Relaxed structures from a DFT study of these cases:
- a 2-atom Ru cluster on Ir(111)
- a single Ru adatom on Ir(111)
- a 3-atom Ru cluster on Ir(111)
- a 4-atom Ru cluster on Ir(111)
- a 5-atom Ru cluster on Ir(111)
- a 6-atom Ru cluster on Ir(111)

They can include metastable forms and reference structures, such as a clean host or a free molecule. Learned potentials proposed many of the starting structures, and made any amorphous part.

A slab (Ir64Ru, net moment 3 μB), relaxed in r2SCAN+rVV10 with the first 32 atoms held:
65
Lattice="10.8442 0 0 5.4221 9.3913 0 0 0 25.1" pbc="T T F"
Ir 1.356 0.783 2
Ir 4.067 0.783 2
Ir 6.778 0.783 2
Ir 9.489 0.783 2
Ir 2.711 3.13 2
Ir 5.422 3.13 2
Ir 8.133 3.13 2
Ir 10.844 3.13 2
Ir 4.067 5.478 2
Ir 6.778 5.478 2
Ir 9.489 5.478 2
Ir 12.2 5.478 2
Ir 5.422 7.826 2
Ir 8.133 7.826 2
Ir 10.844 7.826 2
Ir 13.555 7.826 2
Ir 2.711 1.565 4.214
Ir 5.422 1.565 4.214
Ir 8.133 1.565 4.214
Ir 10.844 1.565 4.214
Ir 4.067 3.913 4.214
Ir 6.778 3.913 4.214
Ir 9.489 3.913 4.214
Ir 12.2 3.913 4.214
Ir 5.422 6.261 4.214
Ir 8.133 6.261 4.214
Ir 10.844 6.261 4.214
Ir 13.555 6.261 4.214
Ir 6.778 8.609 4.214
Ir 9.489 8.609 4.214
Ir 12.2 8.609 4.214
Ir 14.911 8.609 4.214
Ir -0.001 -0.001 6.397
Ir 5.422 -0.001 6.396
Ir 4.075 2.353 6.39
Ir 6.785 2.354 6.4
Ir 9.48 2.354 6.399
Ir 12.19 2.353 6.39
Ir 2.711 4.696 6.396
Ir 5.432 4.699 6.4
Ir 8.132 4.695 6.399
Ir 10.833 4.698 6.4
Ir 6.778 7.033 6.399
Ir 9.485 7.033 6.4
Ir 12.199 7.043 6.386
Ir 14.909 7.043 6.386
Ir 8.132 9.38 6.39
Ir 13.554 9.39 6.386
Ir 1.361 0.786 8.565
Ir 4.063 0.785 8.565
Ir 6.774 0.773 8.565
Ir 9.493 0.772 8.565
Ir 8.134 3.047 8.623
Ir 2.712 3.126 8.564
Ir 5.406 3.121 8.571
Ir 10.862 3.12 8.571
Ir 4.057 5.479 8.565
Ir 6.706 5.521 8.623
Ir 9.559 5.519 8.624
Ir 12.209 5.48 8.564
Ir 5.415 7.835 8.565
Ir 8.133 7.847 8.571
Ir 10.85 7.834 8.564
Ir 13.555 7.826 8.563
Ru 8.132 4.695 10.457

A slab (Ir64Ru, net moment 3.4 μB), relaxed in r2SCAN+rVV10 with the first 32 atoms held:
65
Lattice="10.8442 0 0 5.4221 9.3913 0 0 0 25.1" pbc="T T F"
Ir 1.356 0.783 2
Ir 4.067 0.783 2
Ir 6.778 0.783 2
Ir 9.489 0.783 2
Ir 2.711 3.13 2
Ir 5.422 3.13 2
Ir 8.133 3.13 2
Ir 10.844 3.13 2
Ir 4.067 5.478 2
Ir 6.778 5.478 2
Ir 9.489 5.478 2
Ir 12.2 5.478 2
Ir 5.422 7.826 2
Ir 8.133 7.826 2
Ir 10.844 7.826 2
Ir 13.555 7.826 2
Ir 2.711 1.565 4.214
Ir 5.422 1.565 4.214
Ir 8.133 1.565 4.214
Ir 10.844 1.565 4.214
Ir 4.067 3.913 4.214
Ir 6.778 3.913 4.214
Ir 9.489 3.913 4.214
Ir 12.2 3.913 4.214
Ir 5.422 6.261 4.214
Ir 8.133 6.261 4.214
Ir 10.844 6.261 4.214
Ir 13.555 6.261 4.214
Ir 6.778 8.609 4.214
Ir 9.489 8.609 4.214
Ir 12.2 8.609 4.214
Ir 14.911 8.609 4.214
Ir 8.137 0.003 6.394
Ir 10.84 0.003 6.394
Ir 4.066 2.349 6.389
Ir 6.786 2.353 6.398
Ir 9.488 2.353 6.399
Ir 12.191 2.353 6.398
Ir 5.427 4.697 6.394
Ir 8.138 4.693 6.399
Ir 10.839 4.692 6.398
Ir 13.55 4.698 6.393
Ir 4.066 7.043 6.389
Ir 6.778 7.038 6.394
Ir 9.489 7.033 6.398
Ir 12.199 7.038 6.394
Ir 8.131 9.39 6.39
Ir 10.846 9.39 6.389
Ir 1.362 0.782 8.562
Ir 4.068 0.783 8.562
Ir 6.772 0.783 8.562
Ir 9.489 0.758 8.574
Ir 2.713 3.126 8.561
Ir 5.42 3.125 8.562
Ir 8.082 3.101 8.634
Ir 10.897 3.099 8.635
Ir 4.066 5.478 8.564
Ir 6.757 5.49 8.574
Ir 9.488 5.54 8.635
Ir 12.219 5.489 8.573
Ir 5.421 7.825 8.564
Ir 8.136 7.831 8.562
Ir 10.841 7.83 8.562
Ir 13.555 7.826 8.564
Ru 9.489 3.913 10.508

A slab (Ir64Ru, net moment 2 μB), relaxed in RPBE with the first 32 atoms held:
65
Lattice="10.9924 0 0 5.4962 9.5197 0 0 0 25.4431" pbc="T T F"
Ir 1.375 0.794 2.027
Ir 4.122 0.794 2.027
Ir 6.871 0.794 2.027
Ir 9.619 0.794 2.027
Ir 2.748 3.173 2.027
Ir 5.496 3.173 2.027
Ir 8.244 3.173 2.027
Ir 10.992 3.173 2.027
Ir 4.122 5.553 2.027
Ir 6.871 5.553 2.027
Ir 9.619 5.553 2.027
Ir 12.367 5.553 2.027
Ir 5.496 7.933 2.027
Ir 8.244 7.933 2.027
Ir 10.992 7.933 2.027
Ir 13.74 7.933 2.027
Ir 2.748 1.586 4.272
Ir 5.496 1.586 4.272
Ir 8.244 1.586 4.272
Ir 10.992 1.586 4.272
Ir 4.122 3.966 4.272
Ir 6.871 3.966 4.272
Ir 9.619 3.966 4.272
Ir 12.367 3.966 4.272
Ir 5.496 6.347 4.272
Ir 8.244 6.347 4.272
Ir 10.992 6.347 4.272
Ir 13.74 6.347 4.272
Ir 6.871 8.727 4.272
Ir 9.619 8.727 4.272
Ir 12.367 8.727 4.272
Ir 15.115 8.727 4.272
Ir -0.001 -0.001 6.478
Ir 5.497 -0.001 6.478
Ir 8.244 -0.001 6.468
Ir 4.13 2.384 6.47
Ir 6.878 2.389 6.485
Ir 9.611 2.389 6.485
Ir 12.359 2.384 6.47
Ir 2.748 4.761 6.478
Ir 5.508 4.762 6.485
Ir 8.244 4.76 6.493
Ir 10.981 4.762 6.485
Ir 4.122 7.14 6.468
Ir 6.874 7.129 6.485
Ir 9.614 7.129 6.485
Ir 12.367 7.14 6.468
Ir 8.245 9.511 6.471
Ir 1.379 0.796 8.676
Ir 4.117 0.796 8.676
Ir 6.867 0.783 8.678
Ir 9.622 0.783 8.678
Ir 2.748 3.167 8.676
Ir 5.474 3.161 8.683
Ir 11.014 3.16 8.683
Ir 4.112 5.555 8.677
Ir 12.377 5.555 8.678
Ir 5.489 7.941 8.677
Ir 10.999 7.941 8.677
Ir 13.741 7.933 8.674
Ir 8.244 7.958 8.683
Ir 8.244 3.059 8.754
Ir 6.771 5.61 8.754
Ir 9.717 5.61 8.754
Ru 8.244 4.76 10.528

A slab (Ir64Ru, net moment 0.8 μB), relaxed in PBEsol with the first 32 atoms held:
65
Lattice="10.834 0 0 5.417 9.3825 0 0 0 25.0764" pbc="T T F"
Ir 1.355 0.782 1.998
Ir 4.063 0.782 1.998
Ir 6.772 0.782 1.998
Ir 9.48 0.782 1.998
Ir 2.708 3.127 1.998
Ir 5.417 3.127 1.998
Ir 8.125 3.127 1.998
Ir 10.834 3.127 1.998
Ir 4.063 5.473 1.998
Ir 6.772 5.473 1.998
Ir 9.48 5.473 1.998
Ir 12.188 5.473 1.998
Ir 5.417 7.819 1.998
Ir 8.125 7.819 1.998
Ir 10.834 7.819 1.998
Ir 13.542 7.819 1.998
Ir 2.708 1.564 4.21
Ir 5.417 1.564 4.21
Ir 8.125 1.564 4.21
Ir 10.834 1.564 4.21
Ir 4.063 3.909 4.21
Ir 6.772 3.909 4.21
Ir 9.48 3.909 4.21
Ir 12.189 3.909 4.21
Ir 5.417 6.255 4.21
Ir 8.125 6.255 4.21
Ir 10.834 6.255 4.21
Ir 13.542 6.255 4.21
Ir 6.772 8.601 4.21
Ir 9.48 8.601 4.21
Ir 12.188 8.601 4.21
Ir 14.897 8.601 4.21
Ir -0.001 0 6.388
Ir 5.418 0 6.388
Ir 8.126 -0.001 6.38
Ir 4.068 2.349 6.381
Ir 12.183 2.349 6.381
Ir 6.777 2.354 6.396
Ir 9.474 2.354 6.396
Ir 2.709 4.692 6.388
Ir 5.428 4.692 6.396
Ir 8.126 4.691 6.415
Ir 10.824 4.692 6.396
Ir 4.062 7.037 6.38
Ir 6.776 7.028 6.396
Ir 9.475 7.028 6.396
Ir 12.189 7.037 6.38
Ir 8.126 9.377 6.381
Ir 1.36 0.785 8.554
Ir 4.057 0.785 8.554
Ir 6.769 0.772 8.556
Ir 9.483 0.772 8.556
Ir 8.126 2.988 8.63
Ir 2.709 3.121 8.554
Ir 5.396 3.115 8.561
Ir 10.856 3.115 8.561
Ir 4.053 5.476 8.556
Ir 6.65 5.543 8.63
Ir 9.602 5.544 8.631
Ir 12.199 5.476 8.556
Ir 5.41 7.826 8.556
Ir 8.126 7.844 8.561
Ir 10.842 7.827 8.556
Ir 13.543 7.819 8.551
Ru 8.127 4.693 10.306

A slab (Ir64Ru2, net moment 3.1 μB), relaxed in r2SCAN+rVV10 with the first 32 atoms held:
66
Lattice="10.8442 0 0 5.4221 9.3913 0 0 0 25.1" pbc="T T F"
Ir 1.356 0.783 2
Ir 4.067 0.783 2
Ir 6.778 0.783 2
Ir 9.489 0.783 2
Ir 2.711 3.13 2
Ir 5.422 3.13 2
Ir 8.133 3.13 2
Ir 10.844 3.13 2
Ir 4.067 5.478 2
Ir 6.778 5.478 2
Ir 9.489 5.478 2
Ir 12.2 5.478 2
Ir 5.422 7.826 2
Ir 8.133 7.826 2
Ir 10.844 7.826 2
Ir 13.555 7.826 2
Ir 2.711 1.565 4.214
Ir 5.422 1.565 4.214
Ir 8.133 1.565 4.214
Ir 10.844 1.565 4.214
Ir 4.067 3.913 4.214
Ir 6.778 3.913 4.214
Ir 9.489 3.913 4.214
Ir 12.2 3.913 4.214
Ir 5.422 6.261 4.214
Ir 8.133 6.261 4.214
Ir 10.844 6.261 4.214
Ir 13.555 6.261 4.214
Ir 6.778 8.609 4.214
Ir 9.489 8.609 4.214
Ir 12.2 8.609 4.214
Ir 14.911 8.609 4.214
Ir 2.714 -0.001 6.389
Ir 5.424 0.005 6.391
Ir 8.123 0.009 6.41
Ir 1.356 2.35 6.389
Ir 4.074 2.352 6.396
Ir 6.773 2.353 6.402
Ir 9.473 2.352 6.398
Ir 2.716 4.695 6.39
Ir 5.424 4.689 6.402
Ir 8.127 4.692 6.406
Ir 10.846 4.697 6.39
Ir 4.069 7.03 6.41
Ir 6.773 7.028 6.398
Ir 9.491 7.045 6.39
Ir 12.202 7.045 6.386
Ir 16.256 9.386 6.39
Ir 6.775 0.744 8.621
Ir 1.351 0.78 8.563
Ir 4.041 0.763 8.563
Ir 9.502 0.772 8.573
Ir 2.681 3.118 8.563
Ir 5.342 3.084 8.613
Ir 10.851 3.128 8.563
Ir 8.215 3.167 8.625
Ir 4.032 5.495 8.621
Ir 6.85 5.531 8.625
Ir 9.517 5.495 8.562
Ir 12.207 5.481 8.563
Ir 5.42 7.843 8.573
Ir 8.135 7.833 8.563
Ir 10.85 7.831 8.563
Ir 13.552 7.824 8.57
Ru 6.842 2.582 10.553
Ru 5.657 4.635 10.553

A slab (Ir64Ru2, net moment 2.3 μB), relaxed in r2SCAN+rVV10 with the first 32 atoms held:
66
Lattice="10.8442 0 0 5.4221 9.3913 0 0 0 25.1" pbc="T T F"
Ir 1.356 0.783 2
Ir 4.067 0.783 2
Ir 6.778 0.783 2
Ir 9.489 0.783 2
Ir 2.711 3.13 2
Ir 5.422 3.13 2
Ir 8.133 3.13 2
Ir 10.844 3.13 2
Ir 4.067 5.478 2
Ir 6.778 5.478 2
Ir 9.489 5.478 2
Ir 12.2 5.478 2
Ir 5.422 7.826 2
Ir 8.133 7.826 2
Ir 10.844 7.826 2
Ir 13.555 7.826 2
Ir 2.711 1.565 4.214
Ir 5.422 1.565 4.214
Ir 8.133 1.565 4.214
Ir 10.844 1.565 4.214
Ir 4.067 3.913 4.214
Ir 6.778 3.913 4.214
Ir 9.489 3.913 4.214
Ir 12.2 3.913 4.214
Ir 5.422 6.261 4.214
Ir 8.133 6.261 4.214
Ir 10.844 6.261 4.214
Ir 13.555 6.261 4.214
Ir 6.778 8.609 4.214
Ir 9.489 8.609 4.214
Ir 12.2 8.609 4.214
Ir 14.911 8.609 4.214
Ir 0 0 6.395
Ir 2.724 0.001 6.405
Ir 8.119 0 6.403
Ir 4.071 2.336 6.404
Ir 6.771 2.336 6.402
Ir 9.487 2.347 6.386
Ir 12.198 2.348 6.387
Ir 2.71 4.695 6.395
Ir 5.421 4.686 6.388
Ir 8.133 4.695 6.395
Ir 10.844 4.695 6.387
Ir 6.786 7.049 6.388
Ir 14.902 7.048 6.389
Ir 9.496 7.053 6.402
Ir 12.192 7.053 6.402
Ir 10.844 9.39 6.407
Ir 1.34 0.782 8.566
Ir 3.964 0.844 8.619
Ir 6.88 0.843 8.625
Ir 9.501 0.782 8.565
Ir 2.702 3.145 8.565
Ir 8.141 3.146 8.566
Ir 10.844 3.13 8.563
Ir 5.422 3.158 8.569
Ir 4.073 5.482 8.565
Ir 6.773 5.483 8.566
Ir 9.479 5.463 8.566
Ir 12.207 5.466 8.566
Ir 10.844 7.705 8.626
Ir 5.423 7.821 8.565
Ir 8.111 7.813 8.569
Ir 13.579 7.812 8.569
Ru 5.407 0.009 10.38
Ru 5.141 0.193 12.508

A slab (Ir64Ru2), relaxed in RPBE with the first 32 atoms held:
66
Lattice="10.9924 0 0 5.4962 9.5197 0 0 0 25.4431" pbc="T T F"
Ir 1.375 0.794 2.027
Ir 4.122 0.794 2.027
Ir 6.871 0.794 2.027
Ir 9.619 0.794 2.027
Ir 2.748 3.173 2.027
Ir 5.496 3.173 2.027
Ir 8.244 3.173 2.027
Ir 10.992 3.173 2.027
Ir 4.122 5.553 2.027
Ir 6.871 5.553 2.027
Ir 9.619 5.553 2.027
Ir 12.367 5.553 2.027
Ir 5.496 7.933 2.027
Ir 8.244 7.933 2.027
Ir 10.992 7.933 2.027
Ir 13.74 7.933 2.027
Ir 2.748 1.586 4.272
Ir 5.496 1.586 4.272
Ir 8.244 1.586 4.272
Ir 10.992 1.586 4.272
Ir 4.122 3.966 4.272
Ir 6.871 3.966 4.272
Ir 9.619 3.966 4.272
Ir 12.367 3.966 4.272
Ir 5.496 6.347 4.272
Ir 8.244 6.347 4.272
Ir 10.992 6.347 4.272
Ir 13.74 6.347 4.272
Ir 6.871 8.727 4.272
Ir 9.619 8.727 4.272
Ir 12.367 8.727 4.272
Ir 15.115 8.727 4.272
Ir 5.498 0.006 6.473
Ir 8.231 0.011 6.499
Ir 4.128 2.383 6.474
Ir 6.867 2.389 6.491
Ir 9.602 2.383 6.482
Ir 12.364 2.381 6.465
Ir 2.755 4.759 6.473
Ir 5.503 4.753 6.491
Ir 8.238 4.756 6.488
Ir 10.996 4.763 6.471
Ir 4.125 7.123 6.499
Ir 6.864 7.124 6.482
Ir 9.623 7.141 6.471
Ir 12.371 7.143 6.47
Ir 8.244 9.517 6.465
Ir 16.478 9.513 6.47
Ir 1.369 0.79 8.672
Ir 4.09 0.772 8.67
Ir 9.636 0.783 8.688
Ir 5.389 3.111 8.72
Ir 2.713 3.156 8.67
Ir 11.004 3.172 8.674
Ir 9.652 5.572 8.672
Ir 12.382 5.559 8.674
Ir 8.249 7.943 8.674
Ir 11.005 7.943 8.674
Ir 13.739 7.932 8.684
Ir 5.496 7.953 8.688
Ir 6.859 0.756 8.754
Ir 8.363 3.225 8.766
Ir 4.084 5.562 8.754
Ir 6.975 5.63 8.766
Ru 6.949 2.652 10.644
Ru 5.771 4.692 10.644

A slab (Ir64Ru2), relaxed in PBEsol with the first 32 atoms held:
66
Lattice="10.834 0 0 5.417 9.3825 0 0 0 25.0764" pbc="T T F"
Ir 1.355 0.782 1.998
Ir 4.063 0.782 1.998
Ir 6.772 0.782 1.998
Ir 9.48 0.782 1.998
Ir 2.708 3.127 1.998
Ir 5.417 3.127 1.998
Ir 8.125 3.127 1.998
Ir 10.834 3.127 1.998
Ir 4.063 5.473 1.998
Ir 6.772 5.473 1.998
Ir 9.48 5.473 1.998
Ir 12.188 5.473 1.998
Ir 5.417 7.819 1.998
Ir 8.125 7.819 1.998
Ir 10.834 7.819 1.998
Ir 13.542 7.819 1.998
Ir 2.708 1.564 4.21
Ir 5.417 1.564 4.21
Ir 8.125 1.564 4.21
Ir 10.834 1.564 4.21
Ir 4.063 3.909 4.21
Ir 6.772 3.909 4.21
Ir 9.48 3.909 4.21
Ir 12.189 3.909 4.21
Ir 5.417 6.255 4.21
Ir 8.125 6.255 4.21
Ir 10.834 6.255 4.21
Ir 13.542 6.255 4.21
Ir 6.772 8.601 4.21
Ir 9.48 8.601 4.21
Ir 12.188 8.601 4.21
Ir 14.897 8.601 4.21
Ir 5.419 0.005 6.385
Ir 8.113 0.01 6.41
Ir 4.065 2.347 6.383
Ir 9.466 2.347 6.392
Ir 12.186 2.346 6.377
Ir 6.77 2.354 6.403
Ir 2.714 4.69 6.385
Ir 5.424 4.686 6.403
Ir 8.12 4.688 6.397
Ir 10.838 4.694 6.383
Ir 4.065 7.021 6.41
Ir 6.765 7.024 6.392
Ir 9.484 7.038 6.384
Ir 12.193 7.04 6.383
Ir 8.125 9.38 6.377
Ir 16.241 9.377 6.383
Ir 4.033 0.762 8.55
Ir 2.676 3.111 8.549
Ir 6.761 0.746 8.626
Ir 1.349 0.779 8.55
Ir 9.495 0.772 8.567
Ir 5.313 3.067 8.588
Ir 10.844 3.127 8.552
Ir 8.238 3.177 8.635
Ir 4.027 5.483 8.626
Ir 6.87 5.546 8.635
Ir 9.512 5.492 8.551
Ir 12.202 5.479 8.552
Ir 5.416 7.836 8.567
Ir 8.131 7.828 8.552
Ir 10.845 7.827 8.552
Ir 13.54 7.817 8.564
Ru 6.841 2.609 10.484
Ru 5.68 4.62 10.485

A slab (Ir64Ru2, net moment 2.2 μB), relaxed in RPBE with the first 32 atoms held:
66
Lattice="10.9924 0 0 5.4962 9.5197 0 0 0 25.4431" pbc="T T F"
Ir 1.375 0.794 2.027
Ir 4.122 0.794 2.027
Ir 6.871 0.794 2.027
Ir 9.619 0.794 2.027
Ir 2.748 3.173 2.027
Ir 5.496 3.173 2.027
Ir 8.244 3.173 2.027
Ir 10.992 3.173 2.027
Ir 4.122 5.553 2.027
Ir 6.871 5.553 2.027
Ir 9.619 5.553 2.027
Ir 12.367 5.553 2.027
Ir 5.496 7.933 2.027
Ir 8.244 7.933 2.027
Ir 10.992 7.933 2.027
Ir 13.74 7.933 2.027
Ir 2.748 1.586 4.272
Ir 5.496 1.586 4.272
Ir 8.244 1.586 4.272
Ir 10.992 1.586 4.272
Ir 4.122 3.966 4.272
Ir 6.871 3.966 4.272
Ir 9.619 3.966 4.272
Ir 12.367 3.966 4.272
Ir 5.496 6.347 4.272
Ir 8.244 6.347 4.272
Ir 10.992 6.347 4.272
Ir 13.74 6.347 4.272
Ir 6.871 8.727 4.272
Ir 9.619 8.727 4.272
Ir 12.367 8.727 4.272
Ir 15.115 8.727 4.272
Ir 0 0.001 6.478
Ir 2.763 0.002 6.49
Ir 5.496 0 6.491
Ir 8.23 0 6.488
Ir 1.374 2.38 6.47
Ir 4.128 2.366 6.49
Ir 6.864 2.367 6.487
Ir 9.618 2.379 6.471
Ir 2.747 4.759 6.478
Ir 5.496 4.75 6.471
Ir 8.245 4.759 6.478
Ir 10.992 4.76 6.471
Ir 6.879 7.145 6.471
Ir 15.106 7.145 6.473
Ir 9.627 7.151 6.487
Ir 12.359 7.151 6.487
Ir 1.36 0.795 8.676
Ir 9.632 0.794 8.678
Ir 4.024 0.85 8.749
Ir 6.97 0.853 8.744
Ir 2.74 3.186 8.676
Ir 5.495 3.204 8.68
Ir 8.252 3.188 8.678
Ir 10.992 3.173 8.675
Ir 9.61 5.539 8.678
Ir 12.373 5.541 8.678
Ir 4.128 5.557 8.676
Ir 6.865 5.557 8.677
Ir 10.991 7.817 8.743
Ir 5.497 7.927 8.676
Ir 8.218 7.919 8.68
Ir 13.768 7.918 8.683
Ru 11.005 9.514 10.544
Ru 5.497 0.004 12.713

A slab (Ir64Ru2, net moment 1.7 μB), relaxed in PBEsol with the first 32 atoms held:
66
Lattice="10.834 0 0 5.417 9.3825 0 0 0 25.0764" pbc="T T F"
Ir 1.355 0.782 1.998
Ir 4.063 0.782 1.998
Ir 6.772 0.782 1.998
Ir 9.48 0.782 1.998
Ir 2.708 3.127 1.998
Ir 5.417 3.127 1.998
Ir 8.125 3.127 1.998
Ir 10.834 3.127 1.998
Ir 4.063 5.473 1.998
Ir 6.772 5.473 1.998
Ir 9.48 5.473 1.998
Ir 12.188 5.473 1.998
Ir 5.417 7.819 1.998
Ir 8.125 7.819 1.998
Ir 10.834 7.819 1.998
Ir 13.542 7.819 1.998
Ir 2.708 1.564 4.21
Ir 5.417 1.564 4.21
Ir 8.125 1.564 4.21
Ir 10.834 1.564 4.21
Ir 4.063 3.909 4.21
Ir 6.772 3.909 4.21
Ir 9.48 3.909 4.21
Ir 12.189 3.909 4.21
Ir 5.417 6.255 4.21
Ir 8.125 6.255 4.21
Ir 10.834 6.255 4.21
Ir 13.542 6.255 4.21
Ir 6.772 8.601 4.21
Ir 9.48 8.601 4.21
Ir 12.188 8.601 4.21
Ir 14.897 8.601 4.21
Ir 0 0.001 6.39
Ir 2.72 0 6.397
Ir 5.416 0 6.4
Ir 8.114 0 6.397
Ir 1.355 2.346 6.383
Ir 4.069 2.336 6.397
Ir 6.766 2.336 6.396
Ir 9.479 2.345 6.384
Ir 2.708 4.691 6.389
Ir 5.417 4.684 6.384
Ir 8.127 4.691 6.39
Ir 10.834 4.692 6.383
Ir 6.778 7.041 6.385
Ir 9.486 7.047 6.396
Ir 12.182 7.048 6.396
Ir 14.89 7.041 6.385
Ir 1.341 0.783 8.555
Ir 3.971 0.835 8.617
Ir 6.862 0.835 8.613
Ir 9.493 0.782 8.556
Ir 2.701 3.139 8.555
Ir 8.132 3.139 8.556
Ir 10.834 3.128 8.553
Ir 5.416 3.154 8.559
Ir 4.067 5.476 8.555
Ir 6.767 5.476 8.555
Ir 9.473 5.461 8.556
Ir 12.194 5.462 8.555
Ir 10.833 7.713 8.613
Ir 5.417 7.813 8.555
Ir 8.103 7.806 8.559
Ir 13.566 7.806 8.561
Ru 10.84 9.379 10.415
Ru 10.867 9.376 12.489

A slab (Ir64Ru3, net moment 5.3 μB), relaxed in r2SCAN+rVV10 with the first 32 atoms held:
67
Lattice="10.8442 0 0 5.4221 9.3913 0 0 0 25.1" pbc="T T F"
Ir 1.356 0.783 2
Ir 4.067 0.783 2
Ir 6.778 0.783 2
Ir 9.489 0.783 2
Ir 2.711 3.13 2
Ir 5.422 3.13 2
Ir 8.133 3.13 2
Ir 10.844 3.13 2
Ir 4.067 5.478 2
Ir 6.778 5.478 2
Ir 9.489 5.478 2
Ir 12.2 5.478 2
Ir 5.422 7.826 2
Ir 8.133 7.826 2
Ir 10.844 7.826 2
Ir 13.555 7.826 2
Ir 2.711 1.565 4.214
Ir 5.422 1.565 4.214
Ir 8.133 1.565 4.214
Ir 10.844 1.565 4.214
Ir 4.067 3.913 4.214
Ir 6.778 3.913 4.214
Ir 9.489 3.913 4.214
Ir 12.2 3.913 4.214
Ir 5.422 6.261 4.214
Ir 8.133 6.261 4.214
Ir 10.844 6.261 4.214
Ir 13.555 6.261 4.214
Ir 6.778 8.609 4.214
Ir 9.489 8.609 4.214
Ir 12.2 8.609 4.214
Ir 14.911 8.609 4.214
Ir 8.136 0.005 6.399
Ir 10.841 0.005 6.399
Ir 4.066 2.355 6.386
Ir 6.793 2.357 6.402
Ir 9.489 2.354 6.406
Ir 12.184 2.357 6.402
Ir 5.428 4.696 6.399
Ir 8.139 4.692 6.406
Ir 10.838 4.692 6.406
Ir 13.549 4.696 6.399
Ir 4.066 7.043 6.387
Ir 6.78 7.038 6.399
Ir 9.488 7.026 6.402
Ir 12.197 7.038 6.399
Ir 8.126 9.387 6.386
Ir 10.851 9.387 6.386
Ir 9.489 0.732 8.614
Ir 1.374 0.766 8.568
Ir 4.066 0.782 8.564
Ir 6.758 0.766 8.569
Ir 2.735 3.122 8.568
Ir 5.398 3.122 8.568
Ir 8.068 3.093 8.623
Ir 10.909 3.093 8.623
Ir 4.066 5.481 8.568
Ir 6.734 5.503 8.614
Ir 12.243 5.503 8.614
Ir 9.489 5.553 8.623
Ir 5.42 7.825 8.568
Ir 13.557 7.825 8.568
Ir 8.128 7.851 8.568
Ir 10.849 7.851 8.568
Ru 9.489 2.463 10.616
Ru 8.233 4.638 10.616
Ru 10.744 4.638 10.616

A slab (Ir64Ru3, net moment 6.3 μB), relaxed in r2SCAN+rVV10 with the first 32 atoms held:
67
Lattice="10.8442 0 0 5.4221 9.3913 0 0 0 25.1" pbc="T T F"
Ir 1.356 0.783 2
Ir 4.067 0.783 2
Ir 6.778 0.783 2
Ir 9.489 0.783 2
Ir 2.711 3.13 2
Ir 5.422 3.13 2
Ir 8.133 3.13 2
Ir 10.844 3.13 2
Ir 4.067 5.478 2
Ir 6.778 5.478 2
Ir 9.489 5.478 2
Ir 12.2 5.478 2
Ir 5.422 7.826 2
Ir 8.133 7.826 2
Ir 10.844 7.826 2
Ir 13.555 7.826 2
Ir 2.711 1.565 4.214
Ir 5.422 1.565 4.214
Ir 8.133 1.565 4.214
Ir 10.844 1.565 4.214
Ir 4.067 3.913 4.214
Ir 6.778 3.913 4.214
Ir 9.489 3.913 4.214
Ir 12.2 3.913 4.214
Ir 5.422 6.261 4.214
Ir 8.133 6.261 4.214
Ir 10.844 6.261 4.214
Ir 13.555 6.261 4.214
Ir 6.778 8.609 4.214
Ir 9.489 8.609 4.214
Ir 12.2 8.609 4.214
Ir 14.911 8.609 4.214
Ir 1.357 2.346 6.391
Ir 6.775 2.346 6.391
Ir 9.489 2.346 6.385
Ir 4.066 2.35 6.395
Ir 2.717 4.705 6.408
Ir 5.416 4.705 6.407
Ir 8.132 4.696 6.385
Ir 10.846 4.696 6.385
Ir 4.066 7.043 6.396
Ir 6.767 7.044 6.408
Ir 9.489 7.046 6.391
Ir 12.21 7.044 6.408
Ir 5.417 9.382 6.408
Ir 8.131 9.39 6.395
Ir 10.846 9.39 6.395
Ir 13.56 9.382 6.408
Ir 1.368 0.8 8.571
Ir 4.066 0.782 8.571
Ir 6.764 0.8 8.571
Ir 9.489 0.806 8.605
Ir 2.702 3.11 8.571
Ir 5.431 3.11 8.571
Ir 8.139 3.134 8.559
Ir 10.839 3.134 8.559
Ir 6.797 5.467 8.604
Ir 9.489 5.472 8.559
Ir 12.18 5.467 8.605
Ir 8.155 7.828 8.571
Ir 10.822 7.828 8.571
Ir 4.066 5.409 8.654
Ir 5.481 7.86 8.654
Ir 13.495 7.86 8.654
Ru 5.337 6.31 10.654
Ru 13.64 6.31 10.654
Ru 14.911 8.511 10.654

A slab (Ir64Ru3, net moment 7 μB), relaxed in r2SCAN+rVV10 with the first 32 atoms held:
67
Lattice="10.8442 0 0 5.4221 9.3913 0 0 0 25.1" pbc="T T F"
Ir 1.356 0.783 2
Ir 4.067 0.783 2
Ir 6.778 0.783 2
Ir 9.489 0.783 2
Ir 2.711 3.13 2
Ir 5.422 3.13 2
Ir 8.133 3.13 2
Ir 10.844 3.13 2
Ir 4.067 5.478 2
Ir 6.778 5.478 2
Ir 9.489 5.478 2
Ir 12.2 5.478 2
Ir 5.422 7.826 2
Ir 8.133 7.826 2
Ir 10.844 7.826 2
Ir 13.555 7.826 2
Ir 2.711 1.565 4.214
Ir 5.422 1.565 4.214
Ir 8.133 1.565 4.214
Ir 10.844 1.565 4.214
Ir 4.067 3.913 4.214
Ir 6.778 3.913 4.214
Ir 9.489 3.913 4.214
Ir 12.2 3.913 4.214
Ir 5.422 6.261 4.214
Ir 8.133 6.261 4.214
Ir 10.844 6.261 4.214
Ir 13.555 6.261 4.214
Ir 6.778 8.609 4.214
Ir 9.489 8.609 4.214
Ir 12.2 8.609 4.214
Ir 14.911 8.609 4.214
Ir 0.01 0.004 6.402
Ir 2.713 0.001 6.394
Ir 5.421 0.001 6.393
Ir 8.123 0.004 6.402
Ir 1.362 2.344 6.402
Ir 4.067 2.346 6.394
Ir 6.771 2.344 6.402
Ir 9.489 2.348 6.392
Ir 2.713 4.685 6.402
Ir 5.42 4.684 6.402
Ir 8.134 4.695 6.392
Ir 10.844 4.695 6.392
Ir 4.067 7.043 6.394
Ir 6.786 7.051 6.402
Ir 9.489 7.051 6.402
Ir 12.191 7.051 6.401
Ir 4.067 0.782 8.537
Ir 1.306 0.796 8.62
Ir 6.828 0.795 8.62
Ir 9.489 0.784 8.569
Ir 8.139 3.134 8.567
Ir 10.837 3.134 8.567
Ir 2.675 3.166 8.619
Ir 5.458 3.167 8.619
Ir 4.066 5.494 8.574
Ir 6.779 5.478 8.569
Ir 9.489 5.471 8.567
Ir 12.199 5.477 8.569
Ir 5.408 7.818 8.575
Ir 8.119 7.777 8.619
Ir 10.859 7.776 8.619
Ir 13.57 7.818 8.574
Ru 2.766 0.038 10.617
Ru 5.371 0.03 10.615
Ru 4.062 2.282 10.617
